Relaxed structures from a DFT study of SiCl4 adsorbed on bare tetragonal SrTiO3(001), TiO2-ended

They can include metastable forms and reference structures, such as a clean host or a free molecule. Learned potentials proposed many of the starting structures, and made any amorphous part.

A slab (Cl4O64SiSr16Ti24), relaxed in r2SCAN+rVV10 with the first 40 atoms held:
109
Lattice="11.0046 0 0 0 11.0046 0 0 0 29" pbc="T T F"
O 1.368 1.44 5.019
O 4.113 1.425 5.011
O 6.871 1.44 5.019
O 9.615 1.425 5.011
O 1.376 4.192 5.007
O 4.133 4.176 5
O 6.878 4.192 5.007
O 9.636 4.176 5
O 1.368 6.943 5.019
O 4.113 6.928 5.011
O 6.871 6.943 5.019
O 9.615 6.928 5.011
O 1.376 9.694 5.007
O 4.133 9.679 5
O 6.878 9.694 5.007
O 9.636 9.679 5
Ti 2.747 2.672 5.094
Ti 8.249 2.672 5.094
Ti 5.495 5.42 5.092
Ti 10.997 5.42 5.092
Ti 2.747 8.175 5.094
Ti 8.249 8.175 5.094
Ti 5.495 10.922 5.092
Ti 10.997 10.922 5.092
Sr -0.001 2.709 6.84
Sr 5.502 2.709 6.84
Sr 2.739 5.46 6.839
Sr 8.241 5.46 6.839
Sr -0.001 8.211 6.84
Sr 5.502 8.211 6.84
Sr 2.739 10.963 6.839
Sr 8.241 10.963 6.839
O 5.492 0.015 6.94
O 10.994 0.015 6.94
O 2.755 2.787 6.94
O 8.258 2.787 6.94
O 5.492 5.518 6.94
O 10.994 5.518 6.94
O 2.755 8.29 6.94
O 8.258 8.29 6.94
O 4.228 1.511 8.835
O 9.739 7.013 8.806
O 1.472 1.318 8.858
O 6.973 1.305 8.865
O 9.724 1.504 8.873
Ti 2.754 2.671 8.881
Ti 8.247 2.677 8.886
O 6.775 4.057 8.911
O 9.519 4.249 8.919
O 4.02 4.256 8.893
Ti 5.48 5.434 8.886
O 1.478 6.816 8.902
O 6.97 6.805 8.898
O 4.228 7.005 8.871
Ti 2.745 8.176 8.887
Ti 8.268 8.158 8.95
O 1.281 9.566 8.914
O 4.033 9.761 8.881
O 9.531 9.762 8.922
Ti 5.479 10.933 8.885
Ti 10.979 10.934 8.888
O 1.272 4.077 8.999
Ti 10.959 5.446 8.954
O 6.787 9.565 8.99
O 0.03 0.075 10.833
O 5.426 0.106 10.837
O 2.834 2.668 10.841
O 8.243 2.71 10.845
O 5.468 5.513 10.846
O 2.813 8.278 10.833
Sr 5.49 2.744 10.904
Sr 10.97 2.699 10.912
Sr 2.726 5.48 10.893
Sr 8.209 5.454 10.94
O 10.86 5.668 10.883
O 8.406 8.108 10.881
Sr 5.46 8.209 10.915
Sr 10.992 8.237 10.913
Sr 2.7 10.949 10.89
Sr 8.23 10.984 10.897
O 1.398 4.119 12.585
O 6.879 9.639 12.582
O 9.682 9.629 12.649
Ti 2.749 2.641 12.672
Ti 8.156 2.716 12.695
O 9.662 4.149 12.697
Ti 5.395 5.484 12.696
O 1.401 6.909 12.658
O 6.929 6.886 12.708
Ti 2.654 8.228 12.684
O 1.425 9.641 12.732
Ti 5.401 11 12.669
Ti 10.908 10.979 12.685
O 1.431 1.401 12.788
O 4.17 1.407 12.847
O 6.919 1.363 12.786
O 9.674 1.373 12.79
O 4.141 4.145 12.771
O 6.909 4.114 12.752
Ti 0.057 5.311 12.802
O 4.167 6.886 12.795
Ti 8.073 8.305 12.804
O 4.178 9.662 12.771
O 9.673 6.899 13.506
Si 9.771 6.999 15.123
Cl 0.398 5.336 15.203
Cl 8.115 8.645 15.202
Cl 0.095 8.323 15.977
Cl 8.585 5.825 16.329

A slab (Cl4O64SiSr16Ti24), relaxed in r2SCAN+rVV10 with the first 40 atoms held:
109
Lattice="11.0046 0 0 0 11.0046 0 0 0 29" pbc="T T F"
O 1.368 1.44 5.019
O 4.113 1.425 5.011
O 6.871 1.44 5.019
O 9.615 1.425 5.011
O 1.376 4.192 5.007
O 4.133 4.176 5
O 6.878 4.192 5.007
O 9.636 4.176 5
O 1.368 6.943 5.019
O 4.113 6.928 5.011
O 6.871 6.943 5.019
O 9.615 6.928 5.011
O 1.376 9.694 5.007
O 4.133 9.679 5
O 6.878 9.694 5.007
O 9.636 9.679 5
Ti 2.747 2.672 5.094
Ti 8.249 2.672 5.094
Ti 5.495 5.42 5.092
Ti 10.997 5.42 5.092
Ti 2.747 8.175 5.094
Ti 8.249 8.175 5.094
Ti 5.495 10.922 5.092
Ti 10.997 10.922 5.092
Sr -0.001 2.709 6.84
Sr 5.502 2.709 6.84
Sr 2.739 5.46 6.839
Sr 8.241 5.46 6.839
Sr -0.001 8.211 6.84
Sr 5.502 8.211 6.84
Sr 2.739 10.963 6.839
Sr 8.241 10.963 6.839
O 5.492 0.015 6.94
O 10.994 0.015 6.94
O 2.755 2.787 6.94
O 8.258 2.787 6.94
O 5.492 5.518 6.94
O 10.994 5.518 6.94
O 2.755 8.29 6.94
O 8.258 8.29 6.94
O 1.41 1.335 8.817
O 6.818 4.097 8.818
O 6.931 1.342 8.908
O 4.181 1.447 8.923
Ti 2.723 2.687 8.929
O 1.316 4.112 8.875
O 9.578 4.218 8.882
Ti 5.502 5.429 8.922
Ti 10.974 5.446 8.864
O 1.432 6.858 8.875
O 6.939 6.853 8.853
O 9.687 6.965 8.897
Ti 2.747 8.2 8.881
Ti 8.223 8.206 8.88
O 1.319 9.588 8.867
O 6.829 9.59 8.868
O 4.064 9.703 8.901
O 9.573 9.716 8.922
Ti 5.486 10.947 8.916
Ti 11.002 10.943 8.881
O 9.679 1.459 8.988
Ti 8.232 2.701 8.961
O 4.073 4.209 8.959
O 4.186 6.954 8.963
O 2.607 2.698 10.812
Sr 5.468 2.704 10.849
O 0.001 5.534 10.839
Sr 2.646 5.471 10.845
Sr 8.27 5.527 10.839
O 8.235 8.253 10.847
O 5.55 10.947 10.844
Sr 2.763 0.009 10.911
Sr 0 2.74 10.879
O 8.171 2.938 10.866
O 5.725 5.467 10.88
Sr 10.956 8.216 10.872
O 2.728 8.292 10.864
Sr 5.486 8.258 10.933
Sr 8.209 10.944 10.92
O 0.124 10.973 10.852
O 4.077 4.201 12.367
O 4.165 1.394 12.602
O 9.684 1.371 12.633
O 6.934 1.494 12.625
O 9.55 4.192 12.715
Ti 5.301 5.503 12.728
Ti 10.882 5.497 12.682
Ti 2.666 8.211 12.687
Ti 8.137 8.21 12.707
O 9.707 9.655 12.744
Ti 0.043 10.872 12.676
Ti 5.386 0.026 12.752
O 1.405 1.4 12.835
Ti 8.402 2.554 12.813
Ti 2.618 2.767 12.771
O 1.344 4.131 12.758
O 6.95 6.812 12.778
O 1.418 6.901 12.771
O 4.152 6.9 12.784
O 9.694 6.909 12.771
O 1.444 9.649 12.844
O 6.947 9.618 12.8
O 4.185 9.662 12.786
O 6.139 4.153 13.919
Si 5.844 3.145 15.132
Cl 3.527 3.25 15.087
Cl 8.22 2.752 15.217
Cl 5.653 1.003 15.279
Cl 5.889 3.899 17.026

A slab (Cl4O64SiSr16Ti24), relaxed in r2SCAN+rVV10 with the first 40 atoms held:
109
Lattice="11.0046 0 0 0 11.0046 0 0 0 29" pbc="T T F"
O 1.368 1.44 5.019
O 4.113 1.425 5.011
O 6.871 1.44 5.019
O 9.615 1.425 5.011
O 1.376 4.192 5.007
O 4.133 4.176 5
O 6.878 4.192 5.007
O 9.636 4.176 5
O 1.368 6.943 5.019
O 4.113 6.928 5.011
O 6.871 6.943 5.019
O 9.615 6.928 5.011
O 1.376 9.694 5.007
O 4.133 9.679 5
O 6.878 9.694 5.007
O 9.636 9.679 5
Ti 2.747 2.672 5.094
Ti 8.249 2.672 5.094
Ti 5.495 5.42 5.092
Ti 10.997 5.42 5.092
Ti 2.747 8.175 5.094
Ti 8.249 8.175 5.094
Ti 5.495 10.922 5.092
Ti 10.997 10.922 5.092
Sr -0.001 2.709 6.84
Sr 5.502 2.709 6.84
Sr 2.739 5.46 6.839
Sr 8.241 5.46 6.839
Sr -0.001 8.211 6.84
Sr 5.502 8.211 6.84
Sr 2.739 10.963 6.839
Sr 8.241 10.963 6.839
O 5.492 0.015 6.94
O 10.994 0.015 6.94
O 2.755 2.787 6.94
O 8.258 2.787 6.94
O 5.492 5.518 6.94
O 10.994 5.518 6.94
O 2.755 8.29 6.94
O 8.258 8.29 6.94
O 1.441 1.352 8.827
O 6.936 6.844 8.771
O 6.936 1.344 8.878
O 9.683 1.447 8.881
O 4.19 1.483 8.873
Ti 2.73 2.667 8.909
Ti 8.25 2.699 8.862
O 6.83 4.088 8.879
O 9.588 4.194 8.881
Ti 0.003 5.46 8.871
Ti 5.469 5.481 8.872
O 1.415 6.823 8.857
O 4.191 6.935 8.889
O 9.678 6.951 8.887
Ti 2.714 8.245 8.945
Ti 8.238 8.181 8.877
O 1.314 9.584 8.872
O 4.071 9.717 8.92
O 1.337 4.092 8.959
O 4.076 4.199 9.026
O 6.815 9.606 8.98
O 9.562 9.689 9.007
Ti 5.476 10.964 8.958
Ti 10.989 10.962 8.991
O 0.131 0.105 10.846
Sr 5.565 2.749 10.78
O 8.281 2.766 10.813
Sr 8.246 5.416 10.815
O 10.967 5.533 10.839
Sr 2.717 5.631 10.843
O 5.678 5.613 10.816
O 2.726 8.236 10.796
Sr 8.231 0.004 10.872
O 5.422 0.145 10.902
Sr 10.939 2.721 10.858
O 8.133 8.058 10.857
Sr 0.033 8.254 10.888
Sr 5.392 8.253 10.866
O 2.666 2.526 10.98
Sr 2.715 10.908 10.954
O 4.233 4.068 12.513
O 9.541 9.58 12.541
Ti 5.504 5.588 12.639
O 4.146 9.651 12.625
O 6.931 1.365 12.664
O 9.761 1.37 12.682
Ti 8.158 2.722 12.671
Ti 2.767 3.067 12.749
O 6.935 4.088 12.727
O 9.676 4.15 12.739
Ti 10.894 5.505 12.669
O 4.173 6.8 12.653
O 1.379 6.886 12.681
Ti 8.203 8.085 12.662
O 1.351 9.658 12.714
O 1.36 4.131 12.784
O 9.647 6.897 12.82
O 6.906 9.55 12.786
O 6.903 6.823 12.94
Ti 5.601 10.765 12.854
Ti 2.592 8.26 12.962
Ti 10.733 10.807 12.968
O 2.688 1.3 13.491
O 5.027 0.539 14.47
Si 3.6 1.134 14.841
Cl 2.834 8.104 15.174
Cl 10.684 10.805 15.2
Cl 3.754 3.17 15.365
Cl 2.769 0.269 16.441

A slab (Cl4O64SiSr16Ti24), relaxed in r2SCAN+rVV10 with the first 40 atoms held:
109
Lattice="11.0046 0 0 0 11.0046 0 0 0 29" pbc="T T F"
O 1.368 1.44 5.019
O 4.113 1.425 5.011
O 6.871 1.44 5.019
O 9.615 1.425 5.011
O 1.376 4.192 5.007
O 4.133 4.176 5
O 6.878 4.192 5.007
O 9.636 4.176 5
O 1.368 6.943 5.019
O 4.113 6.928 5.011
O 6.871 6.943 5.019
O 9.615 6.928 5.011
O 1.376 9.694 5.007
O 4.133 9.679 5
O 6.878 9.694 5.007
O 9.636 9.679 5
Ti 2.747 2.672 5.094
Ti 8.249 2.672 5.094
Ti 5.495 5.42 5.092
Ti 10.997 5.42 5.092
Ti 2.747 8.175 5.094
Ti 8.249 8.175 5.094
Ti 5.495 10.922 5.092
Ti 10.997 10.922 5.092
Sr -0.001 2.709 6.84
Sr 5.502 2.709 6.84
Sr 2.739 5.46 6.839
Sr 8.241 5.46 6.839
Sr -0.001 8.211 6.84
Sr 5.502 8.211 6.84
Sr 2.739 10.963 6.839
Sr 8.241 10.963 6.839
O 5.492 0.015 6.94
O 10.994 0.015 6.94
O 2.755 2.787 6.94
O 8.258 2.787 6.94
O 5.492 5.518 6.94
O 10.994 5.518 6.94
O 2.755 8.29 6.94
O 8.258 8.29 6.94
O 6.79 1.491 8.832
O 6.809 6.98 8.84
O 9.544 1.341 8.903
O 1.302 1.487 8.872
Ti 2.728 2.685 8.899
Ti 8.216 2.695 8.874
O 4.208 4.08 8.931
O 1.457 4.238 8.852
O 6.966 4.232 8.863
Ti 0.026 5.436 8.906
Ti 5.48 5.466 8.874
O 4.069 6.813 8.892
O 1.275 6.963 8.854
Ti 8.253 8.19 8.883
O 9.686 9.561 8.911
O 1.459 9.718 8.883
O 6.949 9.739 8.872
Ti 5.508 10.931 8.878
O 4.043 1.342 8.961
O 9.712 4.09 8.99
O 9.555 6.819 8.98
Ti 2.701 8.198 8.98
O 4.207 9.594 8.969
Ti 10.995 10.944 8.959
O 0.018 0 10.804
O 5.634 0.076 10.845
O 8.158 2.728 10.849
O 5.608 5.536 10.83
Sr 8.177 5.481 10.845
O 2.686 8.139 10.839
O 8.153 8.267 10.843
Sr 10.959 2.638 10.891
Sr 5.473 2.768 10.86
O 2.641 2.862 10.872
Sr 2.79 5.529 10.877
Sr 5.439 8.217 10.878
Sr 0.012 8.308 10.914
Sr 2.661 10.921 10.909
Sr 8.313 10.983 10.888
O 0.212 5.48 10.96
Ti 5.562 0.015 12.647
O 4.182 4.16 12.647
O 4.142 9.684 12.597
O 1.416 1.381 12.682
O 4.162 1.387 12.732
O 9.638 1.364 12.69
Ti 2.767 2.574 12.696
Ti 8.14 2.738 12.685
O 9.664 4.099 12.703
Ti 5.425 5.514 12.688
Ti 10.752 5.509 12.745
O 4.246 6.902 12.704
O 9.692 6.912 12.684
Ti 8.132 8.267 12.673
O 1.395 9.505 12.682
O 9.62 9.626 12.686
O 6.937 4.103 12.805
O 6.982 6.867 12.823
O 6.853 9.628 12.804
O 6.892 1.356 12.857
Ti 2.831 8.458 13.007
Ti 10.844 10.994 12.985
O 1.666 6.551 13.193
O 1.613 4.054 13.435
Si 1.955 5.386 14.286
Cl 0.006 0 15.212
Cl 2.959 8.59 15.251
Cl 3.538 5.258 15.529
Cl 0.217 5.558 15.452

A slab (O64Sr16Ti24), relaxed in r2SCAN+rVV10 with the first 40 atoms held:
104
Lattice="11.0046 0 0 0 11.0046 0 0 0 25" pbc="T T F"
O 1.368 1.44 5.019
O 4.113 1.425 5.011
O 6.871 1.44 5.019
O 9.615 1.425 5.011
O 1.376 4.192 5.007
O 4.133 4.176 5
O 6.878 4.192 5.007
O 9.636 4.176 5
O 1.368 6.943 5.019
O 4.113 6.928 5.011
O 6.871 6.943 5.019
O 9.615 6.928 5.011
O 1.376 9.694 5.007
O 4.133 9.679 5
O 6.878 9.694 5.007
O 9.636 9.679 5
Ti 2.747 2.672 5.094
Ti 8.249 2.672 5.094
Ti 5.495 5.42 5.092
Ti 10.997 5.42 5.092
Ti 2.747 8.175 5.094
Ti 8.249 8.175 5.094
Ti 5.495 10.922 5.092
Ti 10.997 10.922 5.092
Sr -0.001 2.709 6.84
Sr 5.502 2.709 6.84
Sr 2.739 5.46 6.839
Sr 8.241 5.46 6.839
Sr -0.001 8.211 6.84
Sr 5.502 8.211 6.84
Sr 2.739 10.963 6.839
Sr 8.241 10.963 6.839
O 5.492 0.015 6.94
O 10.994 0.015 6.94
O 2.755 2.787 6.94
O 8.258 2.787 6.94
O 5.492 5.518 6.94
O 10.994 5.518 6.94
O 2.755 8.29 6.94
O 8.258 8.29 6.94
O 4.009 1.292 8.893
O 9.511 1.292 8.894
O 1.257 1.527 8.883
O 6.759 1.527 8.883
Ti 2.73 2.672 8.895
Ti 8.232 2.672 8.895
O 4.244 4.043 8.908
O 9.746 4.043 8.909
O 1.493 4.278 8.894
O 6.995 4.278 8.894
Ti 5.497 5.421 8.895
Ti 10.999 5.421 8.894
O 4.009 6.795 8.893
O 9.511 6.795 8.893
O 1.257 7.029 8.883
O 6.759 7.029 8.883
Ti 2.73 8.174 8.895
Ti 8.232 8.174 8.895
O 4.244 9.545 8.909
O 9.746 9.545 8.909
O 1.493 9.78 8.894
O 6.995 9.78 8.894
Ti 5.496 10.924 8.895
Ti 10.999 10.923 8.894
O 5.522 5.524 10.85
O 0.021 0.022 10.85
O 5.523 0.021 10.85
Sr 5.473 2.728 10.95
Sr 10.975 2.728 10.95
O 2.752 2.754 10.85
O 8.254 2.754 10.85
O 0.02 5.524 10.85
Sr 5.473 8.231 10.95
Sr 10.975 8.231 10.949
O 2.752 8.257 10.85
O 8.254 8.257 10.85
Sr 2.729 5.48 10.951
Sr 8.232 5.48 10.951
Sr 2.729 10.982 10.951
Sr 8.232 10.982 10.951
Ti 2.672 2.739 12.697
Ti 8.174 2.74 12.697
Ti 5.427 5.495 12.696
Ti 10.93 5.495 12.696
Ti 2.672 8.243 12.697
Ti 8.175 8.242 12.697
Ti 5.428 10.997 12.696
Ti 10.93 10.998 12.696
O 1.439 1.369 12.79
O 4.188 1.382 12.782
O 6.941 1.369 12.789
O 9.691 1.383 12.781
O 1.418 4.115 12.781
O 4.172 4.139 12.768
O 6.921 4.115 12.781
O 9.674 4.139 12.768
O 1.439 6.871 12.789
O 4.188 6.884 12.782
O 6.941 6.871 12.789
O 9.69 6.885 12.782
O 1.419 9.618 12.782
O 4.172 9.641 12.768
O 6.921 9.618 12.782
O 9.674 9.642 12.767
